Relaxed structures from a DFT study of these cases:
- a regular C-C bond near the interface of SiO2 on the polar faces of 4H-SiC (model 4)
- a regular C-C bond with added H near the interface of SiO2 on the polar faces of 4H-SiC (model 4)

They can include metastable forms and reference structures, such as a clean host or a free molecule. Learned potentials proposed many of the starting structures, and made any amorphous part.

A periodic cell (C92H9O62Si118, charge +1), relaxed in r2SCAN:
281
Lattice="11.0972 0 0 -0.4268 11.089 0 -0.2095 -0.4619 25.8273" pbc="T T T"
C 10.217 9.215 0.549
C 8.889 4.122 0.638
C 1.65 0.394 0.704
C 9.742 1.124 0.712
C 6.717 1.918 0.684
C 0.766 3.33 0.705
C 7.18 9.965 0.675
C 4.185 10.667 0.738
C 3.775 2.575 0.823
C 5.926 4.717 0.805
C 2.952 5.537 0.771
C -0.039 6.281 0.755
C 8.05 7.034 0.784
C 5.075 7.738 0.822
C 2.187 8.562 0.761
Si 6.32 0.153 1.246
Si 8.924 10.459 1.245
Si 0.357 1.608 1.331
Si 8.455 2.374 1.286
Si 2.486 3.819 1.339
Si 10.598 4.571 1.327
Si 1.685 6.79 1.295
Si 9.774 7.523 1.299
Si 0.808 9.748 1.3
Si 3.353 0.842 1.366
Si 7.632 5.307 1.36
Si 4.65 6.008 1.354
Si 6.775 8.241 1.372
Si 5.451 3.057 1.509
Si 3.846 8.973 1.507
C 6.356 0.131 3.194
C 0.371 1.6 3.226
C 8.478 2.352 3.207
C 2.502 3.816 3.244
C 10.61 4.561 3.227
C 1.668 6.792 3.216
C 9.77 7.526 3.214
C 0.801 9.727 3.211
C 8.918 10.463 3.178
C 3.361 0.848 3.262
C 5.485 3.061 3.348
C 7.628 5.299 3.255
C 4.662 6.02 3.262
C 6.781 8.26 3.262
C 3.816 8.988 3.345
Si 9.757 1.104 3.821
Si 0.797 3.329 3.839
Si -0.047 6.295 3.836
Si 10.19 9.24 3.84
Si 7.208 9.988 3.838
Si 1.649 0.362 3.855
Si 6.787 1.835 3.877
Si 3.767 2.574 3.901
Si 8.908 4.069 3.851
Si 5.93 4.801 3.902
Si 2.938 5.545 3.855
Si 8.066 7.029 3.863
Si 5.091 7.745 3.907
Si 2.082 8.5 3.875
Si 4.235 10.728 3.887
C 9.763 1.109 5.738
C 0.811 3.328 5.733
C 2.936 5.545 5.75
C -0.053 6.287 5.738
C 10.188 9.245 5.742
C 7.207 9.986 5.747
C 1.651 0.365 5.753
C 6.789 1.84 5.778
C 3.783 2.578 5.782
C 8.913 4.066 5.751
C 5.931 4.802 5.783
C 8.059 7.024 5.759
C 5.079 7.756 5.785
C 2.077 8.504 5.763
C 4.23 10.726 5.775
Si 10.214 2.845 6.299
Si 8.062 0.606 6.392
Si 5.077 1.352 6.409
Si 2.076 2.091 6.383
Si 7.209 3.57 6.401
Si 4.214 4.309 6.386
Si 1.226 5.054 6.363
Si 9.339 5.795 6.375
Si 6.351 6.527 6.406
Si 3.362 7.268 6.388
Si 0.371 8.011 6.38
Si 8.481 8.752 6.38
Si 5.504 9.488 6.402
Si 2.516 10.228 6.388
Si 10.615 10.965 6.372
H 9.152 2.364 8.061
C -0.041 -0.136 8.278
C 8.067 0.611 8.314
C 5.075 1.348 8.308
C 2.057 2.096 8.277
C 10.136 2.836 8.263
C 7.216 3.572 8.314
C 4.212 4.3 8.27
C 1.2 5.026 8.258
C 9.329 5.81 8.276
C 6.335 6.524 8.294
C 3.353 7.258 8.279
C 0.371 8.004 8.28
C 8.474 8.754 8.281
C 5.499 9.486 8.307
C 2.517 10.227 8.284
Si 1.67 0.369 8.904
Si 3.786 2.583 8.903
Si 0.814 3.325 8.935
Si 5.907 4.798 8.917
Si 2.929 5.522 8.886
Si -0.056 6.276 8.895
Si 8.032 7.032 8.901
Si 5.055 7.759 8.926
Si 2.085 8.498 8.901
Si 10.184 9.227 8.906
Si 7.2 9.968 8.948
Si 4.217 10.709 8.946
Si 9.774 0.96 9.019
Si 6.771 1.845 8.959
Si 8.882 4.153 8.976
C 1.662 0.388 10.771
C 6.777 1.843 10.848
C 3.786 2.573 10.772
C 0.774 3.331 10.811
C 5.904 4.785 10.799
C 2.93 5.51 10.751
C -0.054 6.268 10.766
C 8.032 7.015 10.769
C 5.052 7.762 10.82
C 2.08 8.494 10.778
C 10.183 9.252 10.784
C 7.207 9.979 10.85
C 9.75 1.082 10.875
C 8.919 4.071 10.854
C 4.212 10.703 10.852
Si 9.757 7.509 11.347
Si 3.367 0.877 11.447
Si 0.375 1.598 11.436
Si 2.521 3.786 11.422
Si 7.598 5.296 11.437
Si 4.618 6.026 11.407
Si 1.664 6.75 11.367
Si 6.768 8.249 11.447
Si 0.811 9.75 11.376
Si 6.348 0.117 11.497
Si 8.475 2.346 11.507
Si 5.464 3.06 11.457
Si 10.624 4.589 11.515
Si 3.759 8.974 11.496
Si 8.908 10.426 11.551
C 1.697 6.696 13.207
C 9.751 7.508 13.162
C 0.848 9.801 13.216
C 0.351 1.611 13.283
C 2.628 3.667 13.321
C 7.567 5.274 13.312
C 4.599 6.027 13.275
C 6.778 8.242 13.335
C 6.348 0.121 13.392
C 3.4 1.028 13.362
C 8.464 2.357 13.421
C 5.31 3.011 13.371
C 10.651 4.605 13.511
C 3.737 8.975 13.469
C 8.918 10.412 13.564
C 3.773 2.575 13.792
Si 8.098 7.014 13.843
Si 1.669 0.419 13.889
Si 5.81 4.773 13.913
Si 2.931 5.461 13.889
Si 5.087 7.704 13.949
Si 1.905 8.425 13.947
Si 9.779 1.109 14.023
Si 6.728 1.859 14.025
Si 0.861 3.284 13.982
Si 8.861 4.112 14.039
Si 0.005 6.479 13.955
Si 10.353 9.101 13.963
Si 4.188 10.756 13.991
Si 7.13 9.935 14.085
H 3.754 2.594 14.885
C 0.385 8.011 15.17
O 1.493 0.446 15.533
O 5.64 4.889 15.538
O 2.804 5.427 15.516
O 8.427 6.972 15.452
O 6.922 1.917 15.648
O 0.887 3.021 15.621
O 5.363 7.491 15.56
O 4.241 10.68 15.631
O 10.054 1.218 15.651
O 8.596 4.343 15.658
O 6.749 9.855 15.705
Si 0.469 1.542 16.2
H 0.388 8.066 16.252
Si 8.443 5.736 16.512
Si 5.592 6.195 16.527
Si 5.436 10.211 16.636
Si 2.876 5.488 17.131
Si 6.711 1.85 17.251
O 7.028 6.009 17.31
O 9.77 5.729 17.415
O 1.423 6.095 17.533
O 4.284 6.26 17.483
O 6.247 0.355 17.592
O 5.498 2.858 17.576
O 0.571 1.464 17.782
O 4.848 9.185 17.763
O 3.172 4.098 17.905
O 8.009 2.044 18.213
Si -0.039 6.205 18.25
O -0.368 7.763 18.573
Si 4.449 3.425 18.662
O 10.487 10.384 19.141
Si 0.232 0.874 19.247
Si 4.571 9.605 19.323
O 3.932 -0.274 19.475
O 3.739 2.276 19.497
O 0.034 5.234 19.563
Si -0.025 8.953 19.616
O 5.378 4.312 19.675
O 1.579 9.003 19.742
O 10.108 1.782 19.821
Si 8.489 1.979 19.78
O 5.961 9.969 20.003
O 1.578 0.927 20.144
Si 3.198 0.959 20.208
O 2.237 6.463 20.229
O 4.021 8.349 20.191
O 7.913 3.386 20.388
Si 2.517 8.017 20.618
O 7.933 0.765 20.714
Si 1.077 5.448 20.765
Si 6.428 3.891 20.853
O 8.267 9.289 20.937
O 10.583 8.483 21.09
Si 7.064 10.344 21.077
O 1.813 4.151 21.407
O 5.799 2.595 21.585
O 8.568 6.753 21.715
O 3.642 1.075 21.774
Si 9.156 8.26 21.793
O 6.532 5.141 21.872
O 0.39 6.169 22.044
O 2.135 8.214 22.198
Si 4.572 2.16 22.519
O 6.554 10.077 22.599
Si 7.485 6.108 22.739
Si 2.454 4.375 22.899
O 3.794 3.512 22.958
Si 1.39 7.023 23.027
O 2.62 5.957 23.298
O 6.637 7.38 23.375
O 9.189 8.558 23.403
Si 6.253 8.949 23.726
O 5.209 1.539 23.886
O 8.236 5.179 23.883
O 4.646 9.034 23.949
O 7.66 2.549 24.044
O 2.974 -0.342 24.14
O 0.999 1.437 24.104
O 10.127 3.261 24.087
O 1.482 3.935 24.091
O -0.019 10.064 24.071
O 0.34 7.471 24.18
Si 10.378 8.681 24.506
Si 8.656 3.737 24.565
Si 1.476 0.007 24.67
Si 0.478 2.852 24.682
Si 6.276 2.277 24.853
Si 3.472 9.629 24.869
O 7.046 9.469 25.049
O 5.745 3.837 25.216
O 2.461 8.331 25.202
H 9.538 0.672 25.439
H 2.78 5.09 25.508
H -0.251 5.806 25.487
H 7.802 6.574 25.52
H 3.636 2.121 25.557
H 4.807 7.283 25.557

A periodic cell (C92H9O62Si118, net moment 1 μB), relaxed in r2SCAN:
281
Lattice="11.0972 0 0 -0.4268 11.089 0 -0.2095 -0.4619 25.8273" pbc="T T T"
C 8.888 4.12 0.642
C 10.217 9.212 0.554
C 1.649 0.391 0.709
C 9.742 1.121 0.716
C 6.716 1.915 0.686
C 0.766 3.328 0.709
C 7.179 9.962 0.68
C 4.183 10.663 0.74
C 3.771 2.573 0.828
C 5.924 4.715 0.808
C 2.95 5.532 0.779
C -0.039 6.278 0.76
C 8.05 7.031 0.788
C 5.074 7.735 0.826
C 2.186 8.558 0.766
Si 6.319 0.149 1.253
Si 0.356 1.606 1.342
Si 8.455 2.37 1.295
Si 10.599 4.568 1.338
Si 1.684 6.786 1.306
Si 9.773 7.518 1.309
Si 0.808 9.745 1.31
Si 8.923 10.456 1.254
Si 3.353 0.84 1.375
Si 2.482 3.816 1.356
Si 7.631 5.304 1.369
Si 4.648 6.005 1.364
Si 6.774 8.237 1.382
Si 5.448 3.056 1.514
Si 3.846 8.969 1.515
C 6.354 0.125 3.192
C 0.371 1.598 3.23
C 8.476 2.348 3.209
C 10.61 4.558 3.232
C 1.668 6.789 3.221
C 9.77 7.523 3.218
C 0.8 9.724 3.216
C 8.917 10.458 3.178
C 3.36 0.845 3.266
C 5.48 3.061 3.346
C 2.494 3.812 3.256
C 7.628 5.295 3.258
C 4.661 6.016 3.266
C 6.781 8.256 3.267
C 3.815 8.985 3.349
Si 9.759 1.1 3.83
Si -0.047 6.29 3.848
Si 7.208 9.986 3.849
Si 1.648 0.361 3.867
Si 6.781 1.831 3.875
Si 3.764 2.573 3.912
Si 0.787 3.324 3.871
Si 8.91 4.065 3.863
Si 5.931 4.797 3.913
Si 2.937 5.541 3.867
Si 8.067 7.024 3.874
Si 5.091 7.742 3.917
Si 2.081 8.497 3.885
Si 10.189 9.237 3.85
Si 4.235 10.725 3.895
C 9.773 1.086 5.721
C 8.916 4.078 5.742
C -0.05 6.284 5.744
C 10.189 9.239 5.746
C 1.654 0.363 5.758
C 6.764 1.83 5.756
C 3.777 2.577 5.786
C 0.788 3.319 5.758
C 5.933 4.797 5.788
C 2.935 5.542 5.755
C 8.06 7.023 5.764
C 5.08 7.753 5.79
C 2.077 8.501 5.768
C 7.207 9.987 5.75
C 4.228 10.72 5.779
Si 8.065 0.625 6.404
Si 5.07 1.349 6.413
Si 2.068 2.095 6.397
Si 10.169 2.818 6.397
Si 7.222 3.552 6.41
Si 4.217 4.307 6.394
Si 1.224 5.045 6.378
Si 9.341 5.789 6.386
Si 6.354 6.521 6.412
Si 3.363 7.265 6.395
Si 0.37 8.007 6.389
Si 8.481 8.752 6.386
Si 5.508 9.488 6.408
Si 2.514 10.227 6.395
Si 10.616 10.961 6.383
H 8.498 2.331 7.14
C -0.054 -0.117 8.282
C 8.057 0.603 8.321
C 5.076 1.346 8.312
C 2.077 2.103 8.286
C 10.195 2.823 8.321
C 7.207 3.568 8.325
C 4.219 4.303 8.276
C 1.227 5.047 8.267
C 9.334 5.782 8.283
C 6.341 6.524 8.299
C 3.362 7.265 8.284
C 0.368 8.009 8.285
C 8.478 8.747 8.284
C 5.503 9.487 8.312
C 2.515 10.229 8.288
Si 1.66 0.38 8.9
Si 3.791 2.582 8.904
Si 0.805 3.337 8.927
Si 5.914 4.798 8.921
Si 2.938 5.529 8.888
Si -0.053 6.271 8.893
Si 8.047 7.016 8.9
Si 5.063 7.763 8.927
Si 2.085 8.5 8.901
Si 10.184 9.251 8.902
Si 7.21 9.97 8.948
Si 4.218 10.71 8.945
Si 9.763 1.091 8.958
Si 6.777 1.84 8.96
Si 8.922 4.067 8.953
C 1.665 0.393 10.772
C 3.795 2.577 10.777
C 0.796 3.342 10.826
C 5.912 4.787 10.806
C 2.941 5.515 10.757
C -0.049 6.27 10.769
C 8.04 7.014 10.771
C 5.06 7.765 10.823
C 2.085 8.496 10.781
C 10.188 9.257 10.784
C 9.753 1.091 10.862
C 6.782 1.843 10.854
C 8.926 4.066 10.855
C 7.212 9.979 10.853
C 4.216 10.705 10.854
Si 9.764 7.513 11.342
Si 3.37 0.881 11.444
Si 0.372 1.608 11.427
Si 2.528 3.789 11.426
Si 7.614 5.29 11.43
Si 4.627 6.028 11.408
Si 1.67 6.751 11.365
Si 6.778 8.251 11.444
Si 0.814 9.756 11.371
Si 6.355 0.118 11.494
Si 8.488 2.345 11.504
Si 5.472 3.061 11.457
Si 10.631 4.585 11.508
Si 3.764 8.976 11.492
Si 8.918 10.445 11.531
C 1.704 6.698 13.208
C 9.757 7.511 13.161
C 0.854 9.803 13.215
C 0.357 1.613 13.284
C 2.639 3.67 13.328
C 7.575 5.276 13.313
C 4.607 6.03 13.279
C 6.785 8.244 13.336
C 6.353 0.121 13.394
C 3.406 1.031 13.364
C 8.469 2.358 13.427
C 5.318 3.013 13.375
C 10.657 4.608 13.517
C 3.743 8.977 13.471
C 8.925 10.416 13.562
C 3.782 2.577 13.797
Si 8.105 7.015 13.838
Si 1.674 0.422 13.884
Si 5.819 4.775 13.91
Si 2.939 5.464 13.887
Si 5.094 7.708 13.946
Si 1.909 8.427 13.944
Si 9.785 1.11 14.019
Si 6.736 1.861 14.021
Si 0.868 3.287 13.979
Si 8.869 4.112 14.037
Si 0.01 6.48 13.952
Si 10.356 9.106 13.957
Si 4.193 10.758 13.987
Si 7.14 9.938 14.079
H 3.764 2.591 14.89
C 0.389 8.015 15.169
O 1.501 0.448 15.533
O 5.649 4.892 15.54
O 2.813 5.436 15.519
O 8.431 6.976 15.452
O 0.894 3.024 15.624
O 5.365 7.497 15.563
O 4.245 10.681 15.631
O 10.059 1.218 15.653
O 6.922 1.917 15.651
O 8.602 4.344 15.662
O 6.757 9.858 15.706
Si 0.476 1.543 16.192
H 0.392 8.071 16.25
Si 8.448 5.739 16.506
Si 5.601 6.199 16.523
Si 5.441 10.21 16.629
Si 2.886 5.495 17.129
Si 6.712 1.847 17.248
O 7.035 6.013 17.312
O 9.774 5.736 17.418
O 1.432 6.103 17.539
O 4.295 6.261 17.489
O 6.247 0.352 17.595
O 5.501 2.856 17.583
O 0.577 1.464 17.78
O 4.853 9.187 17.765
O 3.175 4.105 17.909
O 8.007 2.039 18.218
Si -0.033 6.21 18.246
O -0.364 7.766 18.58
Si 4.452 3.43 18.662
O 10.488 10.386 19.145
Si 0.234 0.878 19.241
Si 4.573 9.613 19.319
O 3.931 -0.268 19.471
O 3.738 2.284 19.502
O 0.041 5.239 19.562
Si -0.024 8.956 19.621
O 5.381 4.315 19.679
O 10.111 1.783 19.82
Si 8.491 1.977 19.781
O 1.579 9.009 19.751
O 5.958 9.98 20.007
O 1.579 0.931 20.144
Si 3.199 0.964 20.208
O 2.245 6.468 20.233
O 4.022 8.36 20.193
O 7.915 3.383 20.392
Si 2.521 8.022 20.623
O 7.941 0.763 20.722
Si 1.083 5.454 20.764
Si 6.43 3.891 20.856
O 8.261 9.282 20.939
O 10.581 8.49 21.095
Si 7.064 10.344 21.084
O 1.815 4.155 21.406
O 5.798 2.595 21.586
O 8.573 6.751 21.721
O 3.644 1.076 21.773
Si 9.155 8.261 21.801
O 6.536 5.141 21.874
O 0.394 6.175 22.041
O 2.139 8.216 22.202
Si 4.573 2.16 22.523
O 6.553 10.075 22.603
Si 7.488 6.105 22.746
Si 2.45 4.375 22.902
O 3.792 3.513 22.956
Si 1.391 7.026 23.032
O 2.619 5.957 23.299
O 6.635 7.378 23.372
O 9.188 8.561 23.407
Si 6.249 8.946 23.732
O 5.21 1.54 23.887
O 8.239 5.175 23.885
O 4.641 9.032 23.948
O 7.658 2.549 24.045
O 2.972 -0.347 24.142
O 1.002 1.435 24.108
O 10.126 3.255 24.09
O 1.476 3.933 24.087
O -0.02 10.064 24.074
O 0.334 7.471 24.177
Si 10.376 8.682 24.516
Si 8.656 3.732 24.575
Si 1.476 0.005 24.68
Si 0.478 2.848 24.691
Si 6.277 2.276 24.86
Si 3.469 9.625 24.876
O 7.043 9.462 25.052
O 5.746 3.837 25.216
O 2.457 8.327 25.202
H 9.54 0.669 25.443
H 2.778 5.08 25.516
H -0.251 5.801 25.492
H 7.802 6.573 25.524
H 3.625 2.123 25.562
H 4.806 7.278 25.561

A periodic cell (C92H9O62Si118, net moment 1 μB), relaxed in r2SCAN:
281
Lattice="11.0972 0 0 -0.4268 11.089 0 -0.2095 -0.4619 25.8273" pbc="T T T"
C 10.216 9.212 0.542
C 8.884 4.12 0.622
C 1.651 0.386 0.688
C 9.739 1.117 0.695
C 6.709 1.912 0.668
C 0.765 3.326 0.689
C -0.04 6.284 0.738
C 7.175 9.961 0.672
C 4.181 10.661 0.734
C 3.773 2.568 0.813
C 5.919 4.713 0.795
C 2.95 5.537 0.762
C 8.048 7.036 0.773
C 5.072 7.734 0.823
C 2.184 8.557 0.761
Si 6.316 0.149 1.247
Si 8.919 10.451 1.238
Si 0.357 1.6 1.315
Si 8.446 2.367 1.268
Si 2.488 3.817 1.329
Si 10.597 4.575 1.309
Si 7.624 5.308 1.347
Si 1.681 6.786 1.297
Si 9.771 7.519 1.298
Si 0.806 9.745 1.301
Si 3.35 0.838 1.366
Si 4.646 6.005 1.357
Si 6.772 8.237 1.377
Si 5.448 3.053 1.505
Si 3.843 8.969 1.511
C 6.351 0.126 3.191
C 0.38 1.583 3.196
C 8.455 2.343 3.173
C 2.505 3.815 3.224
C 10.61 4.576 3.196
C 7.618 5.301 3.232
C 1.665 6.789 3.215
C 9.767 7.524 3.211
C 0.798 9.722 3.209
C 8.912 10.449 3.154
C 3.358 0.844 3.259
C 5.479 3.058 3.342
C 4.656 6.017 3.261
C 6.777 8.256 3.263
C 3.812 8.985 3.346
Si 9.752 1.102 3.787
Si 0.787 3.324 3.813
Si 8.906 4.061 3.819
Si -0.051 6.292 3.836
Si 10.184 9.239 3.841
Si 7.207 9.986 3.84
Si 1.646 0.359 3.855
Si 6.781 1.831 3.874
Si 3.76 2.574 3.901
Si 5.929 4.798 3.902
Si 2.933 5.538 3.857
Si 8.063 7.022 3.865
Si 5.088 7.741 3.912
Si 2.078 8.496 3.88
Si 4.231 10.725 3.892
C 9.739 1.043 5.7
Si 10.184 2.826 5.722
C 0.846 3.336 5.714
C 8.864 4.096 5.723
C -0.058 6.277 5.742
C 10.185 9.239 5.743
C 7.201 9.984 5.748
C 1.643 0.366 5.755
C 6.788 1.837 5.775
C 3.779 2.576 5.782
C 5.927 4.798 5.784
C 2.931 5.542 5.751
C 8.057 7.019 5.761
C 5.076 7.753 5.788
C 2.072 8.501 5.766
C 4.224 10.724 5.778
Si 8.057 0.606 6.408
Si 5.075 1.352 6.413
Si 2.07 2.093 6.398
Si 7.205 3.564 6.413
Si 4.211 4.307 6.39
Si 1.222 5.047 6.379
Si 9.334 5.784 6.389
Si 6.351 6.521 6.41
Si 3.359 7.265 6.393
Si 0.363 8.005 6.386
Si 8.477 8.749 6.384
Si 5.501 9.486 6.406
Si 2.507 10.229 6.394
Si 10.607 10.963 6.388
H 10.148 2.752 7.501
C -0.065 -0.113 8.291
C 8.06 0.611 8.317
C 5.075 1.348 8.314
C 2.068 2.105 8.292
C 7.213 3.563 8.319
C 4.217 4.302 8.277
C 1.219 5.039 8.273
C 9.329 5.773 8.29
C 6.337 6.522 8.299
C 3.357 7.263 8.285
C 0.362 8.006 8.287
C 8.473 8.746 8.286
C 5.499 9.487 8.312
C 2.508 10.231 8.29
C 10.182 2.815 8.587
Si 1.653 0.381 8.907
Si 3.788 2.583 8.908
Si 5.915 4.793 8.922
Si 2.935 5.528 8.891
Si -0.059 6.267 8.9
Si 8.041 7.015 8.905
Si 5.059 7.762 8.927
Si 2.08 8.499 8.903
Si 10.178 9.248 8.908
Si 7.207 9.976 8.948
Si 4.214 10.711 8.946
Si 9.744 1.056 9.025
Si 6.781 1.842 8.955
Si 0.824 3.342 8.986
Si 8.891 4.082 9.009
C 1.659 0.393 10.781
C 3.792 2.577 10.784
C 5.908 4.787 10.81
C 2.937 5.514 10.762
C -0.054 6.267 10.777
C 8.034 7.013 10.779
C 5.055 7.764 10.825
C 2.079 8.496 10.784
C 10.182 9.253 10.793
C 9.742 1.071 10.913
C 6.781 1.844 10.857
C 0.806 3.346 10.871
C 8.909 4.076 10.9
C 7.208 9.979 10.857
C 4.212 10.706 10.857
Si 4.623 6.028 11.411
Si 1.665 6.75 11.37
Si 9.759 7.51 11.351
Si 6.772 8.252 11.448
Si 0.808 9.754 11.379
Si 6.351 0.118 11.498
Si 3.366 0.881 11.45
Si 0.37 1.604 11.451
Si 8.48 2.343 11.53
Si 5.47 3.06 11.462
Si 2.534 3.79 11.451
Si 10.627 4.587 11.533
Si 7.601 5.296 11.455
Si 3.759 8.976 11.494
Si 8.91 10.432 11.56
C 1.698 6.696 13.213
C 9.752 7.508 13.172
C 0.848 9.802 13.223
C 0.354 1.611 13.306
C 2.643 3.67 13.348
C 7.564 5.28 13.335
C 4.603 6.031 13.283
C 6.779 8.245 13.342
C 6.35 0.121 13.399
C 3.403 1.03 13.371
C 8.464 2.357 13.448
C 5.316 3.013 13.383
C 10.652 4.608 13.538
C 3.738 8.977 13.473
C 8.92 10.408 13.584
C 3.783 2.576 13.81
Si 1.672 0.419 13.898
Si 5.811 4.776 13.924
Si 2.936 5.466 13.896
Si 8.098 7.018 13.851
Si 5.088 7.708 13.95
Si 1.906 8.426 13.949
Si 9.781 1.107 14.038
Si 6.73 1.859 14.031
Si 0.868 3.287 13.996
Si 0.006 6.479 13.964
Si 10.353 9.102 13.97
Si 4.189 10.757 13.991
Si 8.861 4.114 14.054
Si 7.134 9.936 14.09
H 3.771 2.584 14.903
C 0.389 8.013 15.177
O 1.502 0.444 15.547
O 2.805 5.451 15.527
O 8.425 6.982 15.465
O 0.895 3.023 15.64
O 5.63 4.892 15.553
O 5.357 7.497 15.567
O 4.238 10.679 15.634
O 10.059 1.215 15.67
O 6.911 1.912 15.66
O 8.588 4.346 15.677
O 6.749 9.856 15.715
Si 0.477 1.541 16.205
H 0.394 8.07 16.259
Si 8.436 5.744 16.517
Si 5.587 6.202 16.532
Si 5.432 10.208 16.634
Si 2.876 5.502 17.137
Si 6.701 1.844 17.257
O 7.022 6.018 17.32
O 9.761 5.736 17.427
O 1.421 6.106 17.544
O 4.283 6.269 17.499
O 6.237 0.349 17.602
O 5.488 2.851 17.587
O 0.58 1.465 17.792
O 4.844 9.183 17.766
O 3.166 4.108 17.909
O 7.998 2.037 18.222
Si -0.044 6.211 18.251
O -0.376 7.768 18.582
Si 4.439 3.43 18.664
O 10.478 10.387 19.147
Si 0.227 0.877 19.249
Si 4.566 9.614 19.319
O 3.924 -0.267 19.468
O 3.72 2.285 19.501
O 0.032 5.238 19.564
Si -0.031 8.958 19.622
O 5.37 4.316 19.676
O 1.573 9.009 19.746
O 10.103 1.785 19.823
Si 8.484 1.978 19.785
O 5.953 9.982 20.004
O 1.569 0.925 20.154
Si 3.189 0.962 20.207
O 2.239 6.47 20.226
O 4.017 8.361 20.194
O 7.908 3.387 20.391
Si 2.514 8.023 20.618
O 7.935 0.764 20.724
Si 1.079 5.453 20.761
Si 6.422 3.891 20.851
O 8.257 9.284 20.935
O 10.578 8.491 21.096
Si 7.059 10.344 21.081
O 1.816 4.155 21.396
O 5.791 2.593 21.576
O 8.567 6.752 21.71
O 3.638 1.072 21.77
Si 9.149 8.26 21.796
O 6.527 5.142 21.868
O 0.392 6.172 22.038
O 2.134 8.217 22.197
Si 4.567 2.158 22.515
O 6.546 10.072 22.598
Si 7.484 6.104 22.736
O 3.789 3.512 22.949
Si 2.449 4.375 22.894
Si 1.39 7.026 23.027
O 2.62 5.957 23.291
O 6.632 7.375 23.366
O 9.181 8.557 23.403
Si 6.242 8.942 23.726
O 5.204 1.534 23.875
O 8.239 5.172 23.871
O 4.635 9.022 23.94
O 7.648 2.549 24.03
O 2.973 -0.355 24.126
O 1.008 1.434 24.09
O 10.12 3.243 24.072
O 1.468 3.936 24.073
O -0.024 10.064 24.058
O 0.333 7.473 24.169
Si 10.374 8.683 24.506
Si 8.653 3.728 24.558
Si 1.478 0.001 24.661
Si 0.475 2.844 24.672
Si 6.268 2.275 24.847
Si 3.467 9.62 24.869
O 7.033 9.462 25.044
O 5.731 3.833 25.204
O 2.455 8.324 25.198
H 9.535 0.661 25.422
H 3.636 2.106 25.547
H 2.781 5.101 25.499
H -0.248 5.824 25.471
H 7.802 6.589 25.51
H 4.804 7.279 25.557
